Relaxed structures from a DFT study of atomic Br adsorbed on Mo(110) precovered with 10.7 O per nm²

They can include metastable forms and reference structures, such as a clean host or a free molecule. Learned potentials proposed many of the starting structures, and made any amorphous part.

A slab (BrMo64O12), relaxed in rev-vdW-DF2 with the first 32 atoms held:
77
Lattice="10.9074 0 0 -3.6358 10.2836 0 0 0 22.5" pbc="T T F"
Mo 0 0 6
Mo 2.727 0 6
Mo 5.454 0 6
Mo 8.181 0 6
Mo -0.909 2.571 6
Mo 1.818 2.571 6
Mo 4.545 2.571 6
Mo 7.272 2.571 6
Mo -1.818 5.142 6
Mo 0.909 5.142 6
Mo 3.636 5.142 6
Mo 6.363 5.142 6
Mo -2.727 7.713 6
Mo 0 7.713 6
Mo 2.727 7.713 6
Mo 5.454 7.713 6
Mo 0.909 1.285 8.226
Mo 3.636 1.285 8.226
Mo 6.363 1.285 8.226
Mo 9.089 1.285 8.226
Mo 0 3.856 8.226
Mo 2.727 3.856 8.226
Mo 5.454 3.856 8.226
Mo 8.181 3.856 8.226
Mo -0.909 6.427 8.226
Mo 1.818 6.427 8.226
Mo 4.545 6.427 8.226
Mo 7.272 6.427 8.226
Mo -1.818 8.998 8.226
Mo 0.909 8.998 8.226
Mo 3.636 8.998 8.226
Mo 6.363 8.998 8.226
Mo 7.256 2.625 10.446
Mo -1.809 5.141 10.445
Mo 8.165 0.064 10.468
Mo 1.846 2.485 10.45
Mo 4.569 2.522 10.451
Mo 9.999 2.552 10.465
Mo 0.93 5.067 10.462
Mo 3.686 5.104 10.511
Mo 6.359 5.163 10.487
Mo -2.721 7.709 10.45
Mo 0.033 7.653 10.462
Mo 2.762 7.688 10.478
Mo 5.443 7.739 10.492
Mo -0.883 10.209 10.473
Mo 1.845 10.259 10.456
Mo 7.27 10.259 10.476
Mo 9.108 1.367 12.626
Mo 3.776 0.904 12.672
Mo 0.972 1.193 12.729
Mo 6.318 1.674 12.704
Mo 2.88 3.456 12.669
Mo 0.137 3.767 12.653
Mo 8.276 3.921 12.681
Mo 1.93 6.05 12.672
Mo -0.826 6.316 12.721
Mo 7.376 6.525 12.667
Mo 1.018 8.619 12.687
Mo -1.715 8.888 12.726
Mo 6.368 9.101 12.679
Mo 3.559 9.346 12.686
Mo 5.385 4.256 12.81
Mo 4.439 6.838 12.866
O 4.592 2.596 13.686
O 3.479 5.119 13.736
O 2.793 7.709 13.707
O 1.885 10.26 13.674
O 2.318 0.234 13.913
O 10.379 0.424 13.869
O 1.388 2.81 13.896
O 0.48 5.325 13.905
O 8.622 5.5 13.898
O 5.879 5.882 13.865
O -0.394 7.925 13.929
O 7.649 8.164 13.883
Br 7.896 2.309 14.821

A slab (BrMo64O12), relaxed in rev-vdW-DF2 with the first 32 atoms held:
77
Lattice="10.9074 0 0 -3.6358 10.2836 0 0 0 22.5" pbc="T T F"
Mo 0 0 6
Mo 2.727 0 6
Mo 5.454 0 6
Mo 8.181 0 6
Mo -0.909 2.571 6
Mo 1.818 2.571 6
Mo 4.545 2.571 6
Mo 7.272 2.571 6
Mo -1.818 5.142 6
Mo 0.909 5.142 6
Mo 3.636 5.142 6
Mo 6.363 5.142 6
Mo -2.727 7.713 6
Mo 0 7.713 6
Mo 2.727 7.713 6
Mo 5.454 7.713 6
Mo 0.909 1.285 8.226
Mo 3.636 1.285 8.226
Mo 6.363 1.285 8.226
Mo 9.089 1.285 8.226
Mo 0 3.856 8.226
Mo 2.727 3.856 8.226
Mo 5.454 3.856 8.226
Mo 8.181 3.856 8.226
Mo -0.909 6.427 8.226
Mo 1.818 6.427 8.226
Mo 4.545 6.427 8.226
Mo 7.272 6.427 8.226
Mo -1.818 8.998 8.226
Mo 0.909 8.998 8.226
Mo 3.636 8.998 8.226
Mo 6.363 8.998 8.226
Mo 5.457 7.692 10.447
Mo -3.601 10.261 10.413
Mo -0.868 2.533 10.497
Mo 7.324 2.525 10.491
Mo 1.839 2.575 10.457
Mo 4.58 2.554 10.479
Mo -1.795 5.124 10.476
Mo 3.638 5.141 10.474
Mo 6.386 5.119 10.473
Mo 0.913 5.151 10.487
Mo -2.71 7.707 10.473
Mo 0.003 7.708 10.463
Mo 2.726 7.711 10.488
Mo 4.587 10.245 10.457
Mo -0.899 10.262 10.464
Mo 1.839 10.268 10.464
Mo 9.303 1.136 12.646
Mo 3.784 1.316 12.634
Mo 7.277 6.278 12.643
Mo -1.907 9.045 12.582
Mo 6.587 1.182 12.749
Mo 1.196 1.394 12.708
Mo 8.313 3.739 12.743
Mo 5.584 3.767 12.728
Mo 0.118 3.851 12.734
Mo 2.868 3.872 12.72
Mo 4.571 6.298 12.709
Mo -0.926 6.425 12.748
Mo 6.302 8.796 12.703
Mo 3.651 8.906 12.661
Mo 0.892 9.001 12.731
Mo 1.81 6.41 12.764
O -3.544 10.241 13.661
O 5.09 0.373 13.846
O 9.641 2.728 13.852
O 6.928 2.791 13.91
O 1.46 2.927 13.933
O 4.155 2.877 13.89
O 5.912 5.414 13.899
O 8.584 5.419 13.882
O 0.396 5.463 13.92
O 3.148 5.48 13.946
O 4.958 7.989 13.903
O 2.263 8.09 13.876
Br -0.781 8.273 14.797

A slab (BrMo64O12), relaxed in rev-vdW-DF2 with the first 32 atoms held:
77
Lattice="10.9074 0 0 -3.6358 10.2836 0 0 0 22.5" pbc="T T F"
Mo 0 0 6
Mo 2.727 0 6
Mo 5.454 0 6
Mo 8.181 0 6
Mo -0.909 2.571 6
Mo 1.818 2.571 6
Mo 4.545 2.571 6
Mo 7.272 2.571 6
Mo -1.818 5.142 6
Mo 0.909 5.142 6
Mo 3.636 5.142 6
Mo 6.363 5.142 6
Mo -2.727 7.713 6
Mo 0 7.713 6
Mo 2.727 7.713 6
Mo 5.454 7.713 6
Mo 0.909 1.285 8.226
Mo 3.636 1.285 8.226
Mo 6.363 1.285 8.226
Mo 9.089 1.285 8.226
Mo 0 3.856 8.226
Mo 2.727 3.856 8.226
Mo 5.454 3.856 8.226
Mo 8.181 3.856 8.226
Mo -0.909 6.427 8.226
Mo 1.818 6.427 8.226
Mo 4.545 6.427 8.226
Mo 7.272 6.427 8.226
Mo -1.818 8.998 8.226
Mo 0.909 8.998 8.226
Mo 3.636 8.998 8.226
Mo 6.363 8.998 8.226
Mo 1.898 2.57 10.447
Mo 7.346 2.566 10.443
Mo -1.811 5.134 10.437
Mo 3.65 5.146 10.439
Mo 6.371 5.131 10.431
Mo -0.047 7.71 10.442
Mo -0.83 2.582 10.45
Mo 4.618 2.575 10.475
Mo 0.929 5.15 10.463
Mo 2.677 7.711 10.52
Mo 5.421 7.718 10.505
Mo 8.155 7.695 10.491
Mo -3.589 10.245 10.508
Mo -0.864 10.275 10.452
Mo 1.854 10.268 10.47
Mo 4.59 10.252 10.507
Mo 0.112 3.764 12.649
Mo 7.211 6.337 12.637
Mo 1.727 6.382 12.626
Mo 1.313 1.288 12.669
Mo 3.999 1.277 12.668
Mo 6.745 1.302 12.652
Mo 9.467 1.332 12.659
Mo 2.819 3.843 12.714
Mo 5.56 3.8 12.668
Mo 8.252 3.848 12.72
Mo -0.922 6.311 12.673
Mo 4.542 6.301 12.671
Mo 0.517 8.919 12.702
Mo -2.268 8.937 12.814
Mo 3.18 8.98 12.836
Mo 5.896 9.006 12.967
O 8.152 0.128 13.744
O 10.84 0.141 13.745
O -0.951 10.215 13.677
O 1.811 10.251 13.705
O 1.428 2.916 13.896
O 4.196 2.903 13.881
O 6.875 2.909 13.901
O 9.641 2.954 13.895
O 3.072 5.498 13.851
O 8.559 5.501 13.878
O 4.501 7.889 13.904
O 7.301 7.903 13.884
Br 0.421 7.219 14.822

A slab (BrMo64O12), relaxed in rev-vdW-DF2 with the first 32 atoms held:
77
Lattice="10.9074 0 0 -3.6358 10.2836 0 0 0 22.5" pbc="T T F"
Mo 0 0 6
Mo 2.727 0 6
Mo 5.454 0 6
Mo 8.181 0 6
Mo -0.909 2.571 6
Mo 1.818 2.571 6
Mo 4.545 2.571 6
Mo 7.272 2.571 6
Mo -1.818 5.142 6
Mo 0.909 5.142 6
Mo 3.636 5.142 6
Mo 6.363 5.142 6
Mo -2.727 7.713 6
Mo 0 7.713 6
Mo 2.727 7.713 6
Mo 5.454 7.713 6
Mo 0.909 1.285 8.226
Mo 3.636 1.285 8.226
Mo 6.363 1.285 8.226
Mo 9.089 1.285 8.226
Mo 0 3.856 8.226
Mo 2.727 3.856 8.226
Mo 5.454 3.856 8.226
Mo 8.181 3.856 8.226
Mo -0.909 6.427 8.226
Mo 1.818 6.427 8.226
Mo 4.545 6.427 8.226
Mo 7.272 6.427 8.226
Mo -1.818 8.998 8.226
Mo 0.909 8.998 8.226
Mo 3.636 8.998 8.226
Mo 6.363 8.998 8.226
Mo 7.283 2.583 10.431
Mo -1.804 5.143 10.443
Mo 0.001 7.679 10.444
Mo 1.814 10.277 10.423
Mo 8.163 0.02 10.514
Mo -0.892 2.549 10.474
Mo 1.885 2.521 10.495
Mo 4.595 2.542 10.453
Mo 0.944 5.097 10.484
Mo 3.686 5.113 10.491
Mo 6.393 5.161 10.455
Mo 2.741 7.713 10.488
Mo 5.468 7.72 10.472
Mo 8.174 7.715 10.478
Mo -0.892 10.244 10.473
Mo -3.621 10.268 10.475
Mo 9.125 1.32 12.619
Mo 5.677 4.012 12.646
Mo 3.555 9.064 12.648
Mo 3.713 0.976 12.667
Mo 6.371 1.484 12.679
Mo 3.01 3.655 12.734
Mo 0.171 3.796 12.657
Mo 8.344 3.872 12.701
Mo -0.871 6.319 12.713
Mo 1.873 6.256 12.659
Mo 7.359 6.426 12.73
Mo 0.884 8.694 12.704
Mo -1.795 8.887 12.727
Mo 6.345 9.011 12.74
Mo 0.957 1.233 12.763
Mo 4.542 6.469 12.751
O 4.595 2.56 13.688
O 2.036 10.059 13.684
O 2.292 0.256 13.915
O 10.39 0.401 13.874
O 1.468 2.877 13.868
O 0.489 5.383 13.869
O 3.187 5.405 13.869
O 8.666 5.433 13.94
O 5.913 5.525 13.925
O -0.458 7.927 13.939
O 7.653 8.063 13.928
O 4.822 8.16 13.87
Br 7.884 2.238 14.813

A slab (BrMo64O12), relaxed in rev-vdW-DF2 with the first 32 atoms held:
77
Lattice="10.9074 0 0 -3.6358 10.2836 0 0 0 22.5" pbc="T T F"
Mo 0 0 6
Mo 2.727 0 6
Mo 5.454 0 6
Mo 8.181 0 6
Mo -0.909 2.571 6
Mo 1.818 2.571 6
Mo 4.545 2.571 6
Mo 7.272 2.571 6
Mo -1.818 5.142 6
Mo 0.909 5.142 6
Mo 3.636 5.142 6
Mo 6.363 5.142 6
Mo -2.727 7.713 6
Mo 0 7.713 6
Mo 2.727 7.713 6
Mo 5.454 7.713 6
Mo 0.909 1.285 8.226
Mo 3.636 1.285 8.226
Mo 6.363 1.285 8.226
Mo 9.089 1.285 8.226
Mo 0 3.856 8.226
Mo 2.727 3.856 8.226
Mo 5.454 3.856 8.226
Mo 8.181 3.856 8.226
Mo -0.909 6.427 8.226
Mo 1.818 6.427 8.226
Mo 4.545 6.427 8.226
Mo 7.272 6.427 8.226
Mo -1.818 8.998 8.226
Mo 0.909 8.998 8.226
Mo 3.636 8.998 8.226
Mo 6.363 8.998 8.226
Mo 5.46 0.005 10.423
Mo 7.304 2.581 10.444
Mo 9.093 5.129 10.443
Mo -0.008 7.698 10.431
Mo 1.888 2.524 10.496
Mo -0.855 2.553 10.484
Mo 4.588 2.568 10.473
Mo 0.935 5.133 10.474
Mo 3.655 5.133 10.475
Mo 6.358 5.148 10.478
Mo 2.702 7.723 10.515
Mo 5.452 7.698 10.472
Mo 8.172 7.678 10.455
Mo -3.592 10.247 10.491
Mo -0.866 10.246 10.453
Mo 4.55 10.271 10.488
Mo 1.797 6.381 12.619
Mo -1.891 8.735 12.646
Mo 1.193 1.084 12.734
Mo 3.956 1.314 12.666
Mo 9.27 1.29 12.659
Mo 6.643 1.413 12.704
Mo 0.114 3.716 12.656
Mo 5.565 3.872 12.728
Mo 8.295 3.856 12.713
Mo -0.869 6.266 12.701
Mo 7.303 6.345 12.73
Mo 4.527 6.439 12.739
Mo 0.721 8.924 12.679
Mo 6.322 8.987 12.749
Mo 3.544 9.055 12.653
Mo 2.791 3.828 12.764
O -0.882 10.24 13.688
O 2.102 10.154 13.682
O 10.511 0.336 13.869
O 1.412 2.797 13.867
O 4.158 2.895 13.915
O 6.917 2.932 13.94
O 9.632 2.886 13.868
O 8.674 5.444 13.941
O 3.085 5.496 13.874
O 5.857 5.523 13.927
O 7.668 8.009 13.925
O 4.82 8.158 13.868
Br 0.514 7.248 14.812

A slab (Mo64O12), relaxed in rev-vdW-DF2 with the first 32 atoms held:
76
Lattice="10.9074 0 0 -3.6358 10.2836 0 0 0 22.5" pbc="T T F"
Mo 0 0 6
Mo 2.727 0 6
Mo 5.454 0 6
Mo 8.181 0 6
Mo -0.909 2.571 6
Mo 1.818 2.571 6
Mo 4.545 2.571 6
Mo 7.272 2.571 6
Mo -1.818 5.142 6
Mo 0.909 5.142 6
Mo 3.636 5.142 6
Mo 6.363 5.142 6
Mo -2.727 7.713 6
Mo 0 7.713 6
Mo 2.727 7.713 6
Mo 5.454 7.713 6
Mo 0.909 1.285 8.226
Mo 3.636 1.285 8.226
Mo 6.363 1.285 8.226
Mo 9.089 1.285 8.226
Mo 0 3.856 8.226
Mo 2.727 3.856 8.226
Mo 5.454 3.856 8.226
Mo 8.181 3.856 8.226
Mo -0.909 6.427 8.226
Mo 1.818 6.427 8.226
Mo 4.545 6.427 8.226
Mo 7.272 6.427 8.226
Mo -1.818 8.998 8.226
Mo 0.909 8.998 8.226
Mo 3.636 8.998 8.226
Mo 6.363 8.998 8.226
Mo 5.455 0.001 10.433
Mo 7.281 2.582 10.415
Mo 8.174 0.01 10.499
Mo -0.886 2.544 10.464
Mo 1.885 2.52 10.5
Mo 4.598 2.549 10.457
Mo -1.806 5.127 10.461
Mo 0.944 5.098 10.487
Mo 3.683 5.112 10.493
Mo 6.385 5.161 10.456
Mo -0.004 7.678 10.455
Mo 2.743 7.715 10.487
Mo 5.47 7.715 10.475
Mo 8.173 7.714 10.479
Mo -0.893 10.248 10.478
Mo -3.612 10.264 10.47
Mo 9.09 1.348 12.582
Mo 8.346 3.874 12.64
Mo 3.68 0.986 12.688
Mo 6.381 1.437 12.665
Mo 3.013 3.647 12.741
Mo 0.162 3.802 12.664
Mo 5.707 3.974 12.66
Mo -0.854 6.331 12.721
Mo 1.878 6.264 12.662
Mo 7.36 6.432 12.731
Mo 4.553 6.452 12.743
Mo 0.888 8.698 12.709
Mo -1.802 8.888 12.736
Mo 6.335 9.019 12.745
Mo 3.563 9.054 12.653
Mo 0.948 1.243 12.761
O 4.624 2.536 13.694
O 2.057 10.082 13.694
O 2.273 0.255 13.924
O 10.322 0.451 13.862
O 1.459 2.881 13.873
O 0.502 5.39 13.875
O 3.194 5.396 13.864
O 8.662 5.383 13.914
O 5.927 5.515 13.917
O 4.822 8.15 13.873
O 7.648 8.072 13.934
O -0.46 7.942 13.951
